Relaxed surfaces of Ba8TiZr3S14Se2 (C2/m)

Miller indices refer to the conventional cell with roughly a = 13.8 Å, b = 13.8 Å, c = 8.6 Å, beta = 113.6°. A slab's termination, or an adsorbate's site, needn't be the most stable one. Unless it was free, the lattice is the bulk crystal's, which may come from another functional.

A (001) slab (16 Ba, 28 S, 4 Se, 2 Ti and 6 Zr atoms), relaxed in r2SCAN+rVV10:
56
Lattice="9.7942 0 0 0.0023 9.7942 0 0 0 28.911" pbc="T T F"
Se 2.449 7.347 7.777
S 2.445 2.447 7.878
S 7.345 2.45 7.889
S 7.349 7.349 7.878
Ba 4.912 0.018 8.298
Ba 9.774 0.02 8.297
Ba 4.912 4.883 8.294
Ba 9.777 4.883 8.298
Ti 2.438 7.358 10.332
Zr 2.445 2.457 10.419
S 2.448 4.968 10.439
S 0.066 7.345 10.441
S 4.828 7.348 10.439
Zr 7.339 7.35 10.419
S 2.451 9.73 10.441
S 7.346 0 10.491
S 0.001 2.448 10.491
S 4.893 2.445 10.487
Zr 7.344 2.45 10.453
S 7.35 4.902 10.487
Ba 4.884 4.912 12.719
Ba 0.006 4.908 12.776
Ba 0.009 9.787 12.768
Ba 4.889 9.789 12.776
S 2.445 2.446 13.046
Se 2.447 7.349 13.048
S 7.35 7.349 13.046
S 7.345 2.45 13.068
S 9.791 0.003 15.843
S 4.896 0.007 15.865
Se 4.897 4.898 15.863
S 9.788 4.898 15.865
Ba 2.455 2.458 16.135
Ba 7.335 2.46 16.143
Ba 7.338 7.34 16.135
Ba 2.46 7.336 16.192
S 2.449 0.008 18.424
S 7.341 0.005 18.42
S 9.79 2.454 18.42
S 9.788 7.346 18.424
Zr 9.791 0.003 18.458
S 4.893 2.517 18.47
Zr 0.005 4.898 18.492
S 2.516 4.899 18.472
S 7.278 4.902 18.47
S 4.896 7.28 18.472
Zr 4.899 9.79 18.492
Ti 4.906 4.889 18.579
Ba 2.43 2.435 20.613
Ba 7.361 2.433 20.614
Ba 2.432 7.364 20.617
Ba 7.361 7.365 20.613
S 4.896 0.006 21.033
S 9.791 0.003 21.022
S 9.789 4.898 21.033
Se 4.895 4.9 21.134

A (010) slab (16 Ba, 28 S, 4 Se, 2 Ti and 6 Zr atoms), relaxed in r2SCAN+rVV10 with the first 24 atoms held:
56
Lattice="8.6377 0 0 -3.0897 12.6896 0 0 0 29.6979" pbc="T T F"
Ba 6.581 0.901 13.104
S 3.753 2.139 13.101
Zr 1.387 3.172 13.099
S -0.979 4.206 13.097
Ba 4.831 5.444 13.094
Ba 0.717 7.246 13.094
S 6.527 8.483 13.097
Zr 4.161 9.517 13.099
S 1.795 10.551 13.101
Ba -1.033 11.789 13.104
S 0.698 1.582 14.826
S 4.85 11.107 14.826
S 2.104 4.799 14.872
S 3.444 7.89 14.872
Zr 0 0 16.562
S 6.267 1.036 16.562
Ba 3.445 2.268 16.562
Ba -0.602 4.042 16.562
Se 5.155 5.304 16.562
Ti 2.774 6.345 16.562
Se 0.393 7.386 16.562
Ba 6.149 8.647 16.562
Ba 2.103 10.422 16.562
S -0.719 11.654 16.562
S 1.917 4.424 8.049
S 4.756 10.849 8.169
Zr 2.688 6.135 9.5
Se 6.441 1.152 9.594
S 5.148 5.548 9.642
Se -0.762 11.868 9.601
Ti 5.411 12.392 9.613
S 0.588 7.547 9.655
Ba 3.491 2.356 9.819
Ba -0.688 4.195 9.822
Ba 6.348 8.661 9.842
Ba 2.094 10.516 9.844
S 0.738 1.712 11.195
S 3.552 8.095 11.162
S 2.15 4.915 11.49
S 4.924 11.267 11.505
S 3.481 8.018 18.112
S 0.779 1.721 18.18
S 2.171 4.949 18.361
S 4.904 11.237 18.477
Ba 6.543 0.996 19.829
Ba 4.943 5.488 19.848
Ba 0.657 7.324 19.844
Ba -0.95 11.789 19.824
S 3.774 2.423 20.017
S -0.765 4.378 20.024
S 6.488 8.676 19.994
S 1.944 10.688 19.988
Zr 4.02 9.235 20.095
Zr 1.312 2.956 20.155
S 0.552 1.218 21.574
S 3.275 7.526 21.573

A (31-1) slab (24 Ba, 42 S, 6 Se, 3 Ti and 9 Zr atoms), relaxed in r2SCAN+rVV10 with the first 30 atoms held:
84
Lattice="11.0731 0 0 -4.091 15.8042 0 0 0 28.8484" pbc="T T F"
S 7.319 5.431 12.238
S -0.302 13.366 12.272
Ba 1.609 3.056 12.578
Ba 5.099 10.963 12.574
S 3.814 5.175 13
S 7.3 13.074 12.998
S 9.434 3.015 13.297
Zr 5.658 6.947 13.354
S 1.881 10.878 13.412
Zr -1.924 14.849 13.354
S 4.016 0.819 13.71
S 7.502 8.719 13.709
Ba 6.216 2.931 14.135
Ba -1.367 10.838 14.131
S 0.544 0.528 14.437
S 3.996 8.462 14.471
Ba 9.375 5.96 14.737
Ba 1.844 13.917 14.744
S 8.144 0.228 15.168
Se 0.551 8.117 15.167
Zr 9.99 1.997 15.524
S 6.192 5.947 15.523
Ti 2.408 9.899 15.524
S -1.376 13.851 15.524
S 0.763 3.766 15.879
Se 4.265 11.681 15.88
Ba 2.972 5.881 16.303
Ba 6.514 13.838 16.31
S 8.363 3.467 16.61
S 0.82 11.336 16.576
S -1.429 15.393 7.862
S 3.503 6.855 8.048
Ba 4.025 12.9 8.638
Ba 0.678 5.081 8.654
S 6.266 10.506 8.715
S 0.893 13.04 8.927
Zr 1.054 0.859 8.996
S 8.335 5.257 9.006
Zr 4.483 8.846 8.986
S 6.204 14.94 8.953
S 2.672 2.91 9.419
Ba -2.426 12.883 9.71
S 10.344 2.587 9.835
S 2.731 10.179 9.82
Ba 5.111 4.812 9.961
Ba 4.651 0.086 10.362
Ba 8.404 7.95 10.7
Ti 8.788 3.981 10.834
Se 6.949 2.231 10.871
S -0.656 10.188 10.996
Zr 1.215 11.888 11.017
S 5.184 7.931 11.056
S 1.583 0.126 11.216
Se -0.264 5.788 11.565
S 3.283 13.455 11.573
Ba 9.413 0.043 11.953
Ba 1.881 7.981 12.16
Ba 2.773 1.032 16.726
Ba 6.228 8.919 16.938
S 4.852 3.206 17.342
S -2.761 11.229 17.297
S 2.935 8.867 17.562
S 10.489 1.038 17.816
Zr -0.7 12.824 17.846
S 8.736 6.678 17.916
S 1.12 14.58 17.891
Zr 6.856 4.998 17.997
Ba 7.278 0.986 18.235
Ba -0.17 8.851 18.462
Ba -0.547 4.145 18.911
S -2.359 14.527 18.915
S 5.287 6.48 19.153
Ba 2.843 11.893 19.169
S 1.883 6.046 19.403
Ti 0.144 0.065 19.691
Zr 3.43 8.157 19.798
S 7.341 3.618 19.95
S 5.26 9.908 19.876
S -0.441 11.734 19.97
Ba 3.968 3.897 20.193
Ba 7.517 11.874 20.225
Se 5.263 14.387 20.158
Se 1.185 1.911 20.769
S 1.814 9.376 20.972

A (110) slab (16 Ba, 28 S, 4 Se, 2 Ti and 6 Zr atoms), relaxed in r2SCAN+rVV10 with the first 30 atoms held:
56
Lattice="8.6377 0 0 2.774 9.3931 0 0 0 34.4947" pbc="T T F"
Ba 5.193 3.576 12.585
Ba 6.581 8.266 12.585
S 2.371 4.408 13.493
S 3.753 9.104 13.496
Zr 7.251 0.411 14.257
S 7.94 2.759 14.262
Zr 8.638 5.107 14.257
S 9.336 7.456 14.251
S 4.885 1.111 15.018
S 6.267 5.807 15.021
Ba 2.057 1.949 15.928
Ba 3.445 6.639 15.929
S 9.336 4.896 16.596
S 7.968 0.203 16.654
Ba 8.036 7.838 17.238
Ba 6.581 3.166 17.257
S 3.753 4 18.172
Se 5.155 8.69 18.168
Ti 0 0 18.935
S 9.308 2.29 18.933
Zr 1.387 4.697 18.935
S 2.104 7.103 18.938
Se 6.257 0.703 19.703
S 7.659 5.393 19.699
Ba 3.375 1.555 20.633
Ba 4.831 6.227 20.614
S 3.444 9.191 21.217
S 2.076 4.497 21.275
Ba 7.967 2.754 21.942
Ba 9.355 7.444 21.943
Ba 3.759 3.966 8.37
Se 8.199 0.075 8.91
S 6.581 3.115 9.083
S 9.668 4.852 9.074
S 7.839 7.951 9.426
Zr 7.333 5.515 9.597
Ti 6.063 0.714 9.666
Se 3.61 1.58 10.331
S 4.901 6.014 10.303
Ba 9.294 2.346 11.184
Ba 2.085 7.047 11.195
S 6.538 0.667 11.882
S 7.862 5.291 11.907
S 5.109 3.502 22.848
S 6.5 8.381 22.805
S 3.49 6.623 23.439
S 1.897 1.992 23.701
Zr 4.105 9.006 23.733
Zr 2.744 4.281 23.798
S 7.514 0.054 24.435
S 9.105 5.25 24.439
Ba 6.153 5.849 24.799
Ba 4.631 1.161 24.967
S 5.001 8.52 26.039
S 3.74 4.235 26.08
Ba 2.288 7.007 26.275

A (001) slab (24 Ba, 42 S, 6 Se, 3 Ti and 9 Zr atoms), relaxed in r2SCAN+rVV10 with the first 28 atoms held:
84
Lattice="9.7942 0 0 0.0023 9.7942 0 0 0 36.8253" pbc="T T F"
S 4.895 0.005 15.831
S 9.791 0.004 15.825
Se 4.895 4.9 15.814
S 9.79 4.899 15.831
Ba 2.444 2.447 16.167
Ba 7.346 2.448 16.165
Ba 2.448 7.348 16.242
Ba 7.349 7.351 16.167
S 2.447 0.007 18.418
Zr 4.894 0.003 18.413
Zr 9.791 0.003 18.413
S 0.002 2.453 18.407
S 4.891 2.514 18.408
S 2.509 4.896 18.418
Ti 4.895 4.9 18.413
S 7.282 4.904 18.408
Zr 9.792 4.9 18.413
S 4.9 7.287 18.418
S 9.789 7.347 18.418
S 7.343 9.793 18.407
Ba 7.343 2.452 20.583
Ba 2.441 2.449 20.658
Ba 2.444 7.352 20.661
Ba 7.347 7.353 20.658
S 4.893 0.001 20.995
S 9.792 0.002 21
Se 4.895 4.9 21.011
S 9.794 4.901 20.995
Se 2.447 7.349 7.775
S 2.444 2.447 7.877
S 7.342 2.452 7.889
S 7.349 7.351 7.877
Ba 4.912 0.024 8.29
Ba 9.77 0.024 8.292
Ba 4.914 4.882 8.284
Ba 9.771 4.882 8.29
Ti 2.436 7.36 10.33
Zr 2.443 2.458 10.421
S 2.444 4.97 10.43
S 0.065 7.348 10.437
S 4.826 7.351 10.43
Zr 7.338 7.352 10.421
S 2.448 9.731 10.437
S 7.343 0.002 10.483
S 4.891 2.448 10.478
Zr 7.343 2.452 10.459
S 9.793 2.451 10.483
S 7.347 4.904 10.478
Ba 4.875 4.92 12.684
Ba 0.009 4.914 12.756
Ba 0.011 9.786 12.754
Ba 4.883 9.786 12.756
S 2.442 2.448 13.046
S 7.348 7.352 13.046
S 7.344 2.45 13.069
Se 2.447 7.349 13.055
S 2.443 2.448 23.779
Se 7.344 2.451 23.77
S 2.446 7.35 23.756
S 7.348 7.352 23.779
Ba 4.908 0.014 24.07
Ba 9.78 0.015 24.071
Ba 4.915 4.88 24.141
Ba 9.781 4.886 24.07
S 2.445 0.005 26.342
S 2.443 4.897 26.347
S 9.791 7.349 26.342
S 4.899 7.352 26.347
S 7.342 0.069 26.388
Zr 2.452 2.449 26.405
S 4.964 2.449 26.395
S 9.726 2.452 26.388
S 7.346 4.831 26.395
Zr 2.447 7.349 26.366
Zr 7.347 7.343 26.405
Ti 7.354 2.441 26.496
Ba 0.019 4.918 28.535
Ba 4.877 4.919 28.541
Ba 0.02 9.776 28.534
Ba 4.878 9.776 28.535
S 2.442 2.449 28.949
S 2.448 7.348 28.937
S 7.347 7.353 28.949
Se 7.344 2.451 29.05
